Relaxed structures from a DFT study of a neutral In atom on Ga's site in clean GaN(0001)-2×2 with Ga adatoms, strained by −3.0% in its plane

They can include metastable forms and reference structures, such as a clean host or a free molecule. Learned potentials proposed many of the starting structures, and made any amorphous part.

A slab (B3F9Ga62H9InN60), relaxed in r2SCAN+rVV10 with the first 45 atoms held:
144
Lattice="10.675 0 0 -5.3375 9.2448 0 0 0 27.5" pbc="T T F"
F 0.489 0.077 6
F 2.491 1.078 6
F 7.694 1.926 6
F 5.827 3.159 6
F 7.829 4.16 6
F 2.357 5.007 6
F 0.489 6.241 6
F 2.491 7.241 6
F -2.98 8.089 6
B 1.779 0 6.457
B 7.117 3.082 6.457
B 1.779 6.163 6.457
H 7.117 0 6.987
H -0.89 1.541 6.987
H 4.448 1.541 6.987
H 1.779 3.082 6.987
H -0.89 4.622 6.987
H 4.448 4.622 6.987
H -3.558 6.163 6.987
H -0.89 7.704 6.987
H 4.448 7.704 6.987
N 1.779 0 7.997
N 7.117 0 7.997
N -0.89 1.541 7.997
N 4.448 1.541 7.997
N 1.779 3.082 7.997
N 7.117 3.082 7.997
N -0.89 4.622 7.997
N 4.448 4.622 7.997
N -3.558 6.163 7.997
N 1.779 6.163 7.997
N -0.89 7.704 7.997
N 4.448 7.704 7.997
Ga 3.558 0 8.648
Ga 8.896 0 8.648
Ga 0.89 1.541 8.648
Ga 6.227 1.541 8.648
Ga -1.779 3.082 8.648
Ga 3.558 3.082 8.648
Ga 0.89 4.622 8.648
Ga 6.227 4.622 8.648
Ga -1.779 6.163 8.648
Ga 3.558 6.163 8.648
Ga -4.448 7.704 8.648
Ga 0.89 7.704 8.648
N 0.887 1.545 10.597
N 6.225 1.536 10.592
N -1.779 3.088 10.584
N 3.567 3.083 10.576
N 0.884 4.625 10.584
N 6.224 4.627 10.586
N -1.78 6.164 10.584
N 3.564 6.163 10.592
N 0.887 7.709 10.586
N 6.222 7.691 10.584
N -1.765 9.243 10.584
N 3.553 9.238 10.576
Ga -3.551 9.233 11.248
Ga 4.447 1.54 11.282
Ga 9.772 1.542 11.264
Ga 1.785 3.093 11.264
Ga 7.112 3.085 11.269
Ga -0.889 4.621 11.282
Ga 4.453 4.625 11.284
Ga 1.779 6.168 11.269
Ga 7.116 6.158 11.284
Ga -0.885 7.702 11.284
Ga 4.449 7.704 11.282
Ga 1.774 9.242 11.284
N 4.438 1.542 13.224
N 9.664 1.54 13.178
N 7.09 3.09 13.215
N 1.841 3.186 13.178
N -0.886 4.616 13.224
N 4.468 4.64 13.223
N 7.124 6.136 13.223
N 1.785 6.19 13.215
N -0.87 7.684 13.223
N 4.452 7.713 13.224
N -3.498 9.141 13.169
N 1.753 9.236 13.223
Ga 6.222 1.542 13.902
Ga 3.583 3.105 13.908
Ga 8.862 3.091 13.903
Ga 6.228 4.621 13.934
Ga 0.898 4.656 13.903
Ga -1.776 6.158 13.907
Ga 3.56 6.168 13.902
Ga 0.89 7.703 13.934
Ga 6.236 7.673 13.903
Ga -1.756 9.222 13.903
Ga 3.526 9.235 13.908
In 0.891 1.539 14.02
N 8.898 0.008 15.846
N 6.225 1.541 15.839
N 3.551 3.084 15.846
N 8.898 3.074 15.843
N 0.895 4.617 15.843
N -1.778 6.161 15.842
N 3.559 6.166 15.839
N -4.442 7.71 15.843
N -1.787 9.243 15.843
N 6.227 4.622 15.894
N 0.89 7.704 15.894
N 0.89 1.541 16.139
Ga 7.127 0.023 16.547
Ga 4.444 1.541 16.542
Ga 7.127 3.059 16.547
Ga -0.888 4.619 16.542
Ga 4.423 4.625 16.547
Ga 1.793 6.143 16.548
Ga -3.545 6.184 16.547
Ga -0.914 7.703 16.547
Ga 4.45 7.707 16.542
Ga 9.719 1.541 16.623
Ga 1.812 3.14 16.623
Ga -3.525 9.187 16.623
N 4.444 1.54 18.422
N -0.887 4.618 18.422
N 4.45 7.707 18.422
N 7.139 0.032 18.51
N 7.139 3.049 18.51
N 4.409 4.62 18.509
N 1.796 6.127 18.509
N -3.542 6.199 18.509
N -0.929 7.708 18.509
N 9.727 1.541 18.58
N 1.808 3.133 18.581
N -3.529 9.194 18.581
Ga 0.89 1.541 18.877
Ga 6.227 4.623 18.889
Ga 0.89 7.704 18.889
Ga 3.587 0.017 19.34
Ga 6.214 1.541 19.304
Ga -1.779 3.115 19.339
Ga 3.587 3.065 19.338
Ga 0.861 4.639 19.341
Ga -1.772 6.152 19.302
Ga 3.565 6.175 19.303
Ga 6.198 7.688 19.34
Ga 3.559 9.212 19.338
Ga 4.488 1.542 21.014
Ga -0.912 4.659 21.014
Ga 4.426 7.669 21.014
